Relaxed structures from a DFT study of HNEtMe adsorbed on bare C54-TiSi2(001)

They can include metastable forms and reference structures, such as a clean host or a free molecule. Learned potentials proposed many of the starting structures, and made any amorphous part.

A slab (C3H9NSi64Ti32), relaxed in r2SCAN+rVV10 with the first 48 atoms held:
109
Lattice="12.5473 0 0 -1.763 12.492 0 0 0 27" pbc="T T F"
Si 4.962 0.254 5
Ti 2.242 0.781 5
Si 12.07 1.307 5
Si 9.447 1.816 5
Ti 6.727 2.342 5
Si 4.008 2.869 5
Si 1.384 3.377 5
Ti 11.212 3.904 5
Si 8.493 4.43 5
Si 5.869 4.939 5
Ti 3.15 5.465 5
Si 0.43 5.992 5
Si 10.354 6.5 5
Ti 7.635 7.027 5
Si 4.915 7.553 5
Si 2.292 8.062 5
Ti -0.428 8.588 5
Si 9.4 9.115 5
Si 6.776 9.623 5
Ti 4.057 10.15 5
Si 1.337 10.676 5
Si -1.286 11.184 5
Ti 8.542 11.711 5
Si 5.822 12.238 5
Ti 0 0 7.127
Si 9.828 0.527 7.127
Si 7.204 1.035 7.127
Ti 4.485 1.562 7.127
Si 1.765 2.088 7.127
Si 11.689 2.596 7.127
Ti 8.97 3.123 7.127
Si 6.25 3.65 7.127
Si 3.627 4.158 7.127
Ti 0.907 4.684 7.127
Si 10.735 5.211 7.127
Si 8.112 5.719 7.127
Ti 5.392 6.246 7.127
Si 2.673 6.773 7.127
Si 0.049 7.281 7.127
Ti 9.877 7.808 7.127
Si 7.157 8.334 7.127
Si 4.534 8.842 7.127
Ti 1.815 9.369 7.127
Si -0.905 9.896 7.127
Si 9.019 10.404 7.127
Ti 6.299 10.931 7.127
Si 3.58 11.457 7.127
Si 0.956 11.965 7.127
Ti 6.279 0 9.247
Ti 2.7 3.123 9.243
Si 9.882 4.201 9.242
Ti 8.085 9.367 9.247
Si 3.534 0.576 9.282
Si 0.903 1.091 9.287
Ti 10.755 1.56 9.347
Si 8.065 2.057 9.262
Si 5.43 2.541 9.285
Si -0.025 3.679 9.34
Ti 7.18 4.684 9.35
Si 4.483 5.184 9.258
Si 1.854 5.666 9.298
Ti -0.875 6.244 9.252
Si 8.934 6.826 9.288
Si 6.299 7.319 9.261
Ti 3.603 7.808 9.346
Si 0.905 8.303 9.266
Si 10.822 8.787 9.284
Si 5.353 9.946 9.29
Si 2.725 10.438 9.261
Ti 0.025 10.932 9.342
Si 9.886 11.42 9.258
Si 7.244 11.912 9.288
Si 10.224 3.095 11.335
Si 11.25 0.01 11.383
Ti 8.589 0.728 11.376
Si 3.204 1.921 11.415
Si 7.708 3.161 11.406
Ti 5.055 3.872 11.377
Ti 9.331 5.509 11.385
Si 6.654 6.214 11.394
Si 4.138 6.29 11.394
Ti 1.44 6.983 11.394
Si 11.223 7.457 11.45
Ti 5.76 8.641 11.389
Si 3.075 9.329 11.395
Si 0.562 9.429 11.398
Ti 10.415 10.094 11.387
Ti 2.176 11.757 11.389
Si -0.526 12.414 11.388
Si 5.85 1.179 11.472
Ti 0.405 2.383 11.549
Si 2.309 4.319 11.459
Si -0.489 5.101 11.496
Si 8.509 8.18 11.467
Si 7.683 10.536 11.479
Si 4.902 11.313 11.474
N 0.282 2.498 13.837
H 10.746 2.62 13.841
H 0.419 3.509 13.9
H 2.339 2.158 14.125
H 11.4 1.105 14.44
H 1.295 0.773 14.471
C 11.524 2.191 14.476
C 1.393 1.854 14.569
H 1.392 2.123 15.628
C 11.364 2.724 15.89
H 11.553 3.8 15.922
H 10.339 2.56 16.223
H 12.024 2.236 16.607

A slab (C3H9NSi64Ti32), relaxed in r2SCAN+rVV10 with the first 48 atoms held:
109
Lattice="12.5473 0 0 -1.763 12.492 0 0 0 27" pbc="T T F"
Si 4.962 0.254 5
Ti 2.242 0.781 5
Si 12.07 1.307 5
Si 9.447 1.816 5
Ti 6.727 2.342 5
Si 4.008 2.869 5
Si 1.384 3.377 5
Ti 11.212 3.904 5
Si 8.493 4.43 5
Si 5.869 4.939 5
Ti 3.15 5.465 5
Si 0.43 5.992 5
Si 10.354 6.5 5
Ti 7.635 7.027 5
Si 4.915 7.553 5
Si 2.292 8.062 5
Ti -0.428 8.588 5
Si 9.4 9.115 5
Si 6.776 9.623 5
Ti 4.057 10.15 5
Si 1.337 10.676 5
Si -1.286 11.184 5
Ti 8.542 11.711 5
Si 5.822 12.238 5
Ti 0 0 7.127
Si 9.828 0.527 7.127
Si 7.204 1.035 7.127
Ti 4.485 1.562 7.127
Si 1.765 2.088 7.127
Si 11.689 2.596 7.127
Ti 8.97 3.123 7.127
Si 6.25 3.65 7.127
Si 3.627 4.158 7.127
Ti 0.907 4.684 7.127
Si 10.735 5.211 7.127
Si 8.112 5.719 7.127
Ti 5.392 6.246 7.127
Si 2.673 6.773 7.127
Si 0.049 7.281 7.127
Ti 9.877 7.808 7.127
Si 7.157 8.334 7.127
Si 4.534 8.842 7.127
Ti 1.815 9.369 7.127
Si -0.905 9.896 7.127
Si 9.019 10.404 7.127
Ti 6.299 10.931 7.127
Si 3.58 11.457 7.127
Si 0.956 11.965 7.127
Ti 6.28 0 9.248
Ti 2.699 3.122 9.243
Si 9.882 4.2 9.244
Ti 8.085 9.367 9.247
Si 3.534 0.575 9.281
Si 0.904 1.089 9.289
Ti 10.755 1.561 9.349
Si 8.065 2.057 9.261
Si 5.429 2.541 9.284
Si -0.025 3.679 9.34
Ti 7.179 4.684 9.35
Si 4.482 5.185 9.258
Si 1.854 5.667 9.298
Ti -0.876 6.244 9.251
Si 8.934 6.826 9.288
Si 6.299 7.32 9.261
Ti 3.603 7.808 9.345
Si 0.904 8.304 9.265
Si 10.822 8.787 9.284
Si 5.352 9.946 9.29
Si 2.725 10.438 9.261
Ti 0.025 10.933 9.343
Si 9.888 11.417 9.255
Si 7.243 11.912 9.287
Si 10.224 3.097 11.342
Si 11.242 0.002 11.373
Ti 8.584 0.725 11.374
Si 3.21 1.917 11.412
Si 7.707 3.16 11.406
Ti 5.055 3.874 11.376
Ti 9.332 5.511 11.385
Si 6.655 6.215 11.394
Si 4.138 6.292 11.394
Ti 1.44 6.986 11.394
Si 11.225 7.46 11.449
Ti 5.76 8.642 11.389
Si 3.076 9.329 11.395
Si 0.562 9.431 11.397
Ti 10.415 10.094 11.386
Ti 2.174 11.756 11.389
Si -0.531 12.412 11.394
Si 5.847 1.179 11.472
Ti 0.407 2.383 11.546
Si 2.301 4.326 11.453
Si -0.487 5.109 11.496
Si 8.509 8.179 11.466
Si 7.683 10.532 11.482
Si 4.897 11.314 11.475
H 10.74 2.211 13.786
N 0.264 2.499 13.829
H 0.235 3.519 13.885
H 2.341 2.526 14.162
H 1.558 0.968 14.447
H 11.657 0.901 14.51
C 11.567 1.99 14.464
C 1.457 2.046 14.575
H 1.383 2.279 15.64
C 11.267 2.588 15.828
H 11.209 3.678 15.767
H 10.299 2.226 16.178
H 12.008 2.323 16.582

A slab (C3H9NSi64Ti32), relaxed in r2SCAN+rVV10 with the first 48 atoms held:
109
Lattice="12.5473 0 0 -1.763 12.492 0 0 0 27" pbc="T T F"
Si 4.962 0.254 5
Ti 2.242 0.781 5
Si 12.07 1.307 5
Si 9.447 1.816 5
Ti 6.727 2.342 5
Si 4.008 2.869 5
Si 1.384 3.377 5
Ti 11.212 3.904 5
Si 8.493 4.43 5
Si 5.869 4.939 5
Ti 3.15 5.465 5
Si 0.43 5.992 5
Si 10.354 6.5 5
Ti 7.635 7.027 5
Si 4.915 7.553 5
Si 2.292 8.062 5
Ti -0.428 8.588 5
Si 9.4 9.115 5
Si 6.776 9.623 5
Ti 4.057 10.15 5
Si 1.337 10.676 5
Si -1.286 11.184 5
Ti 8.542 11.711 5
Si 5.822 12.238 5
Ti 0 0 7.127
Si 9.828 0.527 7.127
Si 7.204 1.035 7.127
Ti 4.485 1.562 7.127
Si 1.765 2.088 7.127
Si 11.689 2.596 7.127
Ti 8.97 3.123 7.127
Si 6.25 3.65 7.127
Si 3.627 4.158 7.127
Ti 0.907 4.684 7.127
Si 10.735 5.211 7.127
Si 8.112 5.719 7.127
Ti 5.392 6.246 7.127
Si 2.673 6.773 7.127
Si 0.049 7.281 7.127
Ti 9.877 7.808 7.127
Si 7.157 8.334 7.127
Si 4.534 8.842 7.127
Ti 1.815 9.369 7.127
Si -0.905 9.896 7.127
Si 9.019 10.404 7.127
Ti 6.299 10.931 7.127
Si 3.58 11.457 7.127
Si 0.956 11.965 7.127
Ti 6.278 0.001 9.248
Ti 2.701 3.123 9.243
Si 9.885 4.195 9.249
Ti -0.875 6.243 9.248
Ti 8.086 9.368 9.248
Si 3.533 0.58 9.287
Si 0.899 1.094 9.288
Ti 10.751 1.56 9.344
Si 8.063 2.057 9.262
Si 5.43 2.542 9.286
Si -0.026 3.678 9.339
Ti 7.181 4.685 9.349
Si 4.484 5.184 9.259
Si 1.852 5.666 9.294
Si 8.934 6.826 9.288
Si 6.299 7.32 9.261
Ti 3.603 7.808 9.347
Si 0.906 8.303 9.265
Si 10.823 8.788 9.285
Si 5.352 9.947 9.29
Si 2.724 10.44 9.262
Ti 0.025 10.933 9.34
Si 9.888 11.415 9.252
Si 7.244 11.912 9.288
Si 11.265 0.012 11.363
Ti 8.593 0.729 11.376
Si 3.177 1.937 11.437
Si 10.221 3.089 11.351
Si 7.707 3.162 11.406
Ti 5.054 3.872 11.379
Ti 9.331 5.51 11.383
Si 6.656 6.214 11.394
Si 4.144 6.294 11.395
Ti 1.44 6.98 11.391
Ti 5.76 8.642 11.389
Si 3.071 9.329 11.396
Si 0.559 9.426 11.398
Ti 10.419 10.096 11.386
Ti 2.176 11.758 11.39
Si -0.515 12.418 11.385
Si 5.848 1.18 11.472
Si 2.32 4.324 11.454
Si -0.487 5.088 11.481
Si 11.227 7.45 11.451
Si 8.511 8.183 11.467
Si 7.684 10.537 11.481
Si 4.907 11.314 11.473
Ti 0.39 2.385 11.556
H 0.853 3.445 13.818
H 10.584 1.095 13.894
N 0.349 2.557 13.86
H 11.089 3.586 14.055
H 2.221 1.659 14.188
H 0.84 0.601 14.487
C 1.214 1.618 14.601
C 11.644 2.833 14.617
C 10.793 1.601 14.841
H 9.841 1.894 15.286
H 11.269 0.883 15.51
H 11.914 3.274 15.586
H 1.246 1.874 15.667

A slab (C3H9NSi64Ti32), relaxed in rev-vdW-DF2 with the first 48 atoms held:
109
Lattice="12.6175 0 0 -1.7729 12.5619 0 0 0 27.1512" pbc="T T F"
Si 4.99 0.255 5.028
Ti 2.255 0.785 5.028
Si 12.138 1.314 5.028
Si 9.5 1.826 5.028
Ti 6.765 2.355 5.028
Si 4.03 2.885 5.028
Si 1.392 3.396 5.028
Ti 11.275 3.926 5.028
Si 8.541 4.455 5.028
Si 5.902 4.967 5.028
Ti 3.168 5.496 5.028
Si 0.432 6.026 5.028
Si 10.412 6.536 5.028
Ti 7.678 7.066 5.028
Si 4.942 7.595 5.028
Si 2.305 8.107 5.028
Ti -0.43 8.636 5.028
Si 9.453 9.166 5.028
Si 6.814 9.677 5.028
Ti 4.08 10.207 5.028
Si 1.344 10.736 5.028
Si -1.293 11.247 5.028
Ti 8.59 11.777 5.028
Si 5.855 12.306 5.028
Ti 0 0 7.167
Si 9.883 0.53 7.167
Si 7.244 1.041 7.167
Ti 4.51 1.571 7.167
Si 1.775 2.1 7.167
Si 11.755 2.611 7.167
Ti 9.02 3.141 7.167
Si 6.285 3.67 7.167
Si 3.647 4.181 7.167
Ti 0.912 4.71 7.167
Si 10.795 5.24 7.167
Si 8.157 5.751 7.167
Ti 5.422 6.281 7.167
Si 2.688 6.811 7.167
Si 0.049 7.322 7.167
Ti 9.932 7.852 7.167
Si 7.197 8.381 7.167
Si 4.559 8.892 7.167
Ti 1.825 9.421 7.167
Si -0.91 9.951 7.167
Si 9.069 10.462 7.167
Ti 6.334 10.992 7.167
Si 3.6 11.521 7.167
Si 0.961 12.032 7.167
Ti 6.313 0.001 9.3
Si 3.56 0.577 9.336
Si 0.901 1.093 9.343
Si 8.111 2.075 9.314
Si 5.455 2.558 9.335
Ti 2.717 3.139 9.296
Si 9.936 4.213 9.302
Si 4.513 5.219 9.311
Si 1.854 5.701 9.343
Ti -0.881 6.279 9.3
Si 8.991 6.862 9.337
Si 6.332 7.354 9.313
Si 0.915 8.356 9.318
Si 10.876 8.84 9.335
Ti 8.131 9.421 9.3
Si 5.389 9.999 9.339
Si 2.736 10.491 9.314
Si 9.947 11.486 9.305
Si 7.277 11.982 9.337
Ti 10.812 1.569 9.386
Si -0.019 3.696 9.392
Ti 7.221 4.711 9.393
Ti 3.624 7.851 9.391
Ti 0.026 10.994 9.383
Si 11.324 0.035 11.43
Ti 8.636 0.743 11.429
Si 10.287 3.09 11.418
Ti 5.069 3.897 11.431
Ti 9.392 5.536 11.437
Ti 1.44 7.027 11.445
Ti 5.799 8.681 11.443
Ti 10.468 10.161 11.44
Ti 2.202 11.816 11.444
Si 5.874 1.196 11.535
Si 3.208 1.928 11.496
Si 7.745 3.201 11.47
Si 2.31 4.363 11.511
Si -0.476 5.113 11.546
Si 6.701 6.228 11.46
Si 4.158 6.346 11.461
Si 11.279 7.502 11.516
Si 8.571 8.221 11.53
Si 3.094 9.358 11.461
Si 0.552 9.501 11.464
Si 7.703 10.609 11.541
Si 4.959 11.367 11.533
Si -0.504 12.468 11.453
Ti 0.399 2.39 11.609
N 0.386 2.574 13.921
H 0.885 3.475 13.862
H 10.668 1.105 13.958
H 11.186 3.602 14.118
H 2.28 1.694 14.231
H 0.905 0.616 14.56
C 1.272 1.645 14.661
C 11.749 2.845 14.684
C 10.896 1.608 14.912
H 9.943 1.901 15.377
H 11.383 0.878 15.573
H 1.317 1.913 15.732
H 12.022 3.292 15.659

A slab (C3H9NSi64Ti32), relaxed in vdW-DF2 with the first 48 atoms held:
109
Lattice="12.8861 0 0 -1.8106 12.8293 0 0 0 27.729" pbc="T T F"
Si 5.096 0.261 5.135
Ti 2.303 0.802 5.135
Si 12.396 1.342 5.135
Si 9.702 1.865 5.135
Ti 6.909 2.405 5.135
Si 4.116 2.946 5.135
Si 1.421 3.468 5.135
Ti 11.515 4.009 5.135
Si 8.722 4.55 5.135
Si 6.028 5.072 5.135
Ti 3.235 5.613 5.135
Si 0.442 6.154 5.135
Si 10.634 6.676 5.135
Ti 7.841 7.217 5.135
Si 5.048 7.757 5.135
Si 2.354 8.28 5.135
Ti -0.44 8.82 5.135
Si 9.654 9.361 5.135
Si 6.959 9.883 5.135
Ti 4.166 10.424 5.135
Si 1.373 10.964 5.135
Si -1.321 11.486 5.135
Ti 8.773 12.027 5.135
Si 5.979 12.568 5.135
Ti 0 0 7.319
Si 10.093 0.541 7.319
Si 7.399 1.063 7.319
Ti 4.606 1.604 7.319
Si 1.813 2.144 7.319
Si 12.005 2.666 7.319
Ti 9.212 3.207 7.319
Si 6.419 3.749 7.319
Si 3.725 4.27 7.319
Ti 0.931 4.811 7.319
Si 11.025 5.352 7.319
Si 8.331 5.873 7.319
Ti 5.538 6.415 7.319
Si 2.745 6.956 7.319
Si 0.05 7.478 7.319
Ti 10.144 8.019 7.319
Si 7.35 8.559 7.319
Si 4.656 9.081 7.319
Ti 1.864 9.622 7.319
Si -0.929 10.163 7.319
Si 9.262 10.685 7.319
Ti 6.469 11.226 7.319
Si 3.677 11.766 7.319
Si 0.982 12.288 7.319
Si 10.049 4.369 9.425
Si 10.209 11.757 9.448
Si 3.652 0.544 9.461
Ti 10.994 1.649 9.547
Si 8.224 2.204 9.518
Si 5.63 2.601 9.543
Ti 2.805 3.204 9.511
Si 0.138 3.679 9.479
Si 4.609 5.4 9.475
Si 1.801 5.861 9.54
Si 9.149 7.058 9.491
Si 6.51 7.39 9.515
Ti 3.688 8.028 9.51
Si 11.099 9.033 9.463
Si 5.655 10.13 9.496
Si 2.683 10.686 9.484
Si 7.276 12.341 9.473
Si 0.869 1.059 9.574
Ti 7.398 4.782 9.578
Ti 11.974 6.383 9.589
Si 0.946 8.588 9.564
Ti 8.298 9.657 9.569
Ti 0.003 11.229 9.568
Ti 4.616 12.786 9.615
Si 11.434 3.794 11.347
Si 4.146 10.277 11.351
Si 8.871 12.335 11.399
Ti 4.891 3.98 11.527
Ti 8.49 0.768 11.619
Si 3.249 1.65 11.583
Si 2.275 4.693 11.646
Ti 9.626 5.762 11.611
Si 4.08 6.555 11.627
Ti 6.144 8.709 11.626
Ti 10.674 10.432 11.571
Ti 2.234 12.05 11.623
Si 6.575 6.088 11.718
Ti 1.317 7.165 11.683
Si 11.528 8.002 11.66
Si 9.024 8.275 11.748
Si 0.739 9.761 11.725
Si -0.732 12.709 11.704
Ti 0.731 2.491 11.826
Si 8.858 3.3 11.763
Si 5.699 1.532 11.868
Si 8.094 10.287 12.513
Si -0.793 5.888 12.563
Si 4.671 12.302 12.651
H 11.928 0.347 14.083
N 0.498 2.748 14.137
H 0.516 3.773 14.111
H 11.275 2.804 14.183
H 2.57 2.82 14.593
C 12.068 2.397 14.811
H 1.811 1.252 14.903
C 11.857 0.895 15.023
C 1.675 2.33 14.974
H 10.859 0.732 15.437
H 12.58 0.471 15.723
H 12.031 2.919 15.776
H 1.528 2.609 16.023

A slab (C3H9NSi64Ti32), relaxed in optB88-vdW with the first 48 atoms held:
109
Lattice="12.6778 0 0 -1.7814 12.6219 0 0 0 27.2808" pbc="T T F"
Si 5.014 0.257 5.052
Ti 2.265 0.789 5.052
Si 12.195 1.321 5.052
Si 9.545 1.835 5.052
Ti 6.797 2.366 5.052
Si 4.05 2.899 5.052
Si 1.398 3.412 5.052
Ti 11.329 3.945 5.052
Si 8.581 4.476 5.052
Si 5.93 4.99 5.052
Ti 3.183 5.522 5.052
Si 0.434 6.054 5.052
Si 10.462 6.568 5.052
Ti 7.714 7.1 5.052
Si 4.966 7.632 5.052
Si 2.316 8.146 5.052
Ti -0.433 8.677 5.052
Si 9.498 9.21 5.052
Si 6.847 9.723 5.052
Ti 4.099 10.256 5.052
Si 1.351 10.787 5.052
Si -1.299 11.3 5.052
Ti 8.631 11.833 5.052
Si 5.883 12.365 5.052
Ti 0 0 7.201
Si 9.93 0.532 7.201
Si 7.279 1.046 7.201
Ti 4.532 1.578 7.201
Si 1.783 2.11 7.201
Si 11.811 2.623 7.201
Ti 9.063 3.156 7.201
Si 6.315 3.688 7.201
Si 3.665 4.201 7.201
Ti 0.916 4.733 7.201
Si 10.847 5.265 7.201
Si 8.196 5.779 7.201
Ti 5.448 6.311 7.201
Si 2.701 6.843 7.201
Si 0.049 7.357 7.201
Ti 9.98 7.889 7.201
Si 7.231 8.421 7.201
Si 4.581 8.934 7.201
Ti 1.834 9.466 7.201
Si -0.914 9.999 7.201
Si 9.113 10.512 7.201
Ti 6.364 11.045 7.201
Si 3.617 11.576 7.201
Si 0.966 12.089 7.201
Ti 6.328 0.002 9.342
Si 3.561 0.57 9.343
Si 8.127 2.141 9.339
Si 5.463 2.558 9.347
Ti 2.73 3.152 9.342
Si 10.025 4.174 9.331
Si 4.555 5.224 9.349
Ti -0.865 6.297 9.319
Si 9.042 6.867 9.342
Si 2.757 10.519 9.332
Si 10.086 11.519 9.337
Si 7.177 12.14 9.321
Si 0.893 1.099 9.423
Ti 10.877 1.565 9.402
Si 0.005 3.696 9.426
Ti 7.255 4.747 9.399
Si 1.879 5.733 9.369
Si 6.389 7.376 9.379
Ti 3.666 7.867 9.436
Si 0.936 8.398 9.354
Si 10.94 8.853 9.379
Si 5.435 10.064 9.439
Ti 0.023 11.04 9.439
Ti 8.174 9.483 9.476
Si 8.669 11.979 11.214
Si 10.381 2.998 11.444
Ti 5.114 3.835 11.436
Ti 9.55 5.493 11.432
Ti 2.101 11.814 11.424
Ti 8.405 0.845 11.468
Si 3.219 1.786 11.47
Si 7.865 3.376 11.487
Si 2.319 4.47 11.534
Si 6.769 6.21 11.53
Si 4.19 6.276 11.527
Ti 1.476 7.067 11.466
Ti 5.778 8.671 11.502
Si 3.137 9.442 11.486
Si 0.604 9.523 11.505
Ti 10.544 10.172 11.504
Si -0.791 12.517 11.516
Si 5.686 1.086 11.61
Si -0.437 5.124 11.553
Si 11.455 7.523 11.568
Si 8.943 7.96 11.557
Ti 0.552 2.498 11.687
Si 4.875 11.429 11.68
Si 7.926 9.938 12.267
H 11.16 0.741 13.668
N 0.445 2.665 13.976
H 0.691 3.662 13.986
H 11.114 3.23 14.165
H 2.489 2.264 14.335
H 1.415 0.872 14.565
C 11.251 1.137 14.688
C 1.515 1.95 14.72
C 11.807 2.551 14.678
H 10.253 1.139 15.145
H 11.878 0.447 15.265
H 11.928 2.918 15.711
H 1.456 2.172 15.797

The free adsorbate (C3H9N), relaxed in optB88-vdW:
13
C3H9N
C -1.85 0.117 -0.268
C -0.463 -0.466 -0.044
N 0.563 0.571 -0.133
C 1.902 0.068 0.151
H -2.615 -0.665 -0.221
H -1.908 0.607 -1.246
H -2.089 0.864 0.501
H -0.431 -1.001 0.929
H -0.241 -1.217 -0.817
H 0.335 1.324 0.518
H 2.195 -0.641 -0.634
H 2.619 0.895 0.141
H 1.984 -0.457 1.123
